Relaxed structures: Fm-3m Cu(100) on I-42m Ag2BaGeS4(001)

8 cells of Cu(100) on 1 of Ag2BaGeS4(001), with [010] along [010]; the film is strained by −4.6% and −4.6% in the plane and +5.4% along its normal. The learned potential PET-MAD placed the film on the substrate, for up to three pairs of terminations. DFT then relaxed up to 6 Å on each side of the interface, with the rest of the substrate held and the rest of the film rigid, and the same atoms of each slab alone.

The interface (Ag12Ba6Cu56Ge6S24), relaxed in r2SCAN+rVV10:
104
Lattice="6.8125 0 0 0 6.8125 0 0 0 50.4" pbc="T T F"
S 1.258 1.415 7.411
S 5.536 5.429 7.398
Ag 6.803 3.42 7.493
Ge 6.805 0.008 8.575
Ba 3.406 3.408 8.837
S 5.498 1.253 9.908
S 1.311 5.57 9.892
Ag 0 3.415 10.597
Ag 3.403 0 10.707
S 2.094 2.119 11.48
S 4.715 4.698 11.481
Ba 0 0 12.711
Ge 3.406 3.406 12.711
S 4.7 2.113 13.962
S 2.113 4.7 13.962
Ag 3.406 0 14.711
Ag 0 3.406 14.711
S 1.293 1.293 15.46
S 5.519 5.519 15.46
Ge 0 0 16.711
Ba 3.406 3.406 16.711
S 5.519 1.293 17.962
S 1.293 5.519 17.962
Ag 3.406 0 18.712
Ag 0 3.406 18.712
S 2.113 2.113 19.461
S 4.7 4.7 19.461
Ba 0 0 20.712
Ge 3.406 3.406 20.712
S 4.7 2.113 21.963
S 2.113 4.7 21.963
Ag 3.406 0 22.712
Ag 0 3.406 22.712
S 1.293 1.293 23.461
S 5.519 5.519 23.461
Ge 0 0 24.712
Ba 3.406 3.406 24.712
S 1.273 5.454 25.927
S 5.521 1.269 25.99
Ag 6.742 3.406 26.528
Ag 3.42 6.75 26.891
S 2.105 2.025 27.296
S 4.662 4.719 27.609
Ge 3.36 3.209 28.722
Ba 0.17 6.724 28.698
Ag 3.716 6.284 29.811
S 4.831 1.932 29.902
S 1.831 4.269 30.094
Cu 3.639 1.194 31.823
Cu 1.769 2.765 31.839
Cu 5.285 3.015 31.845
Cu 1.827 6.443 31.842
Cu 0.031 1.145 31.932
Cu 0.211 4.646 31.89
Cu 3.436 4.608 31.871
Cu 5.26 6.183 31.935
Cu 1.844 1.202 33.725
Cu 3.527 2.892 33.723
Cu 3.528 6.302 33.745
Cu 5.226 1.193 33.779
Cu 0.12 2.893 33.755
Cu 1.831 4.591 33.78
Cu 5.223 4.57 33.752
Cu 0.137 6.289 33.777
Cu 0.133 1.186 35.636
Cu 3.529 1.188 35.639
Cu 1.83 2.886 35.639
Cu 5.232 2.886 35.649
Cu 0.121 4.591 35.647
Cu 3.535 4.592 35.64
Cu 1.831 6.303 35.636
Cu 5.235 6.291 35.633
Cu 1.829 1.185 37.53
Cu 5.236 1.185 37.53
Cu 0.126 2.889 37.53
Cu 3.532 2.889 37.53
Cu 1.829 4.592 37.53
Cu 5.236 4.592 37.53
Cu 0.126 6.295 37.53
Cu 3.532 6.295 37.53
Cu 0.126 1.186 39.387
Cu 3.532 1.186 39.387
Cu 1.829 2.889 39.387
Cu 5.236 2.889 39.387
Cu 0.126 4.592 39.387
Cu 3.532 4.592 39.387
Cu 1.829 6.295 39.387
Cu 5.236 6.295 39.387
Cu 1.827 1.184 41.254
Cu 5.233 1.184 41.254
Cu 0.124 2.887 41.254
Cu 3.53 2.887 41.254
Cu 1.827 4.59 41.254
Cu 5.233 4.59 41.254
Cu 0.124 6.293 41.254
Cu 3.53 6.293 41.254
Cu 0.124 1.183 43.082
Cu 3.53 1.183 43.082
Cu 1.827 2.886 43.082
Cu 5.234 2.886 43.082
Cu 0.124 4.589 43.082
Cu 3.53 4.589 43.082
Cu 1.827 6.292 43.082
Cu 5.234 6.292 43.082

The strained slab of Fm-3m Cu(100) alone (Cu56), relaxed in r2SCAN+rVV10:
56
Lattice="6.8125 0 0 0 6.8125 0 0 0 25.6" pbc="T T F"
Cu 3.843 1.17 7.157
Cu 6.661 1.168 7.158
Cu 1.845 2.578 7.157
Cu 5.253 3.165 7.158
Cu 0.437 4.576 7.157
Cu 3.255 4.574 7.158
Cu 5.252 5.984 7.157
Cu 1.847 6.572 7.158
Cu 0.143 2.874 9.017
Cu 3.547 2.873 9.017
Cu 0.141 6.279 9.017
Cu 3.549 6.28 9.017
Cu 1.844 1.169 9.102
Cu 5.252 1.172 9.102
Cu 1.846 4.578 9.102
Cu 5.251 4.575 9.101
Cu 0.144 1.171 10.945
Cu 3.546 1.171 10.945
Cu 1.845 2.876 10.945
Cu 5.252 2.872 10.946
Cu 0.14 4.577 10.945
Cu 3.55 4.577 10.945
Cu 1.845 6.279 10.945
Cu 5.251 6.282 10.945
Cu 1.845 1.171 12.835
Cu 5.251 1.171 12.835
Cu 0.142 2.875 12.835
Cu 3.548 2.875 12.835
Cu 1.845 4.578 12.835
Cu 5.251 4.578 12.835
Cu 0.142 6.281 12.835
Cu 3.548 6.281 12.835
Cu 0.142 1.172 14.693
Cu 3.548 1.172 14.693
Cu 1.845 2.875 14.693
Cu 5.251 2.875 14.693
Cu 0.142 4.578 14.693
Cu 3.548 4.578 14.693
Cu 1.845 6.281 14.693
Cu 5.251 6.281 14.693
Cu 1.843 1.17 16.56
Cu 5.249 1.17 16.56
Cu 0.14 2.873 16.56
Cu 3.546 2.873 16.56
Cu 1.843 4.576 16.56
Cu 5.249 4.576 16.56
Cu 0.14 6.279 16.56
Cu 3.546 6.279 16.56
Cu 0.14 1.169 18.387
Cu 3.546 1.169 18.387
Cu 1.843 2.872 18.387
Cu 5.249 2.872 18.387
Cu 0.14 4.575 18.387
Cu 3.546 4.575 18.387
Cu 1.843 6.279 18.387
Cu 5.249 6.279 18.387
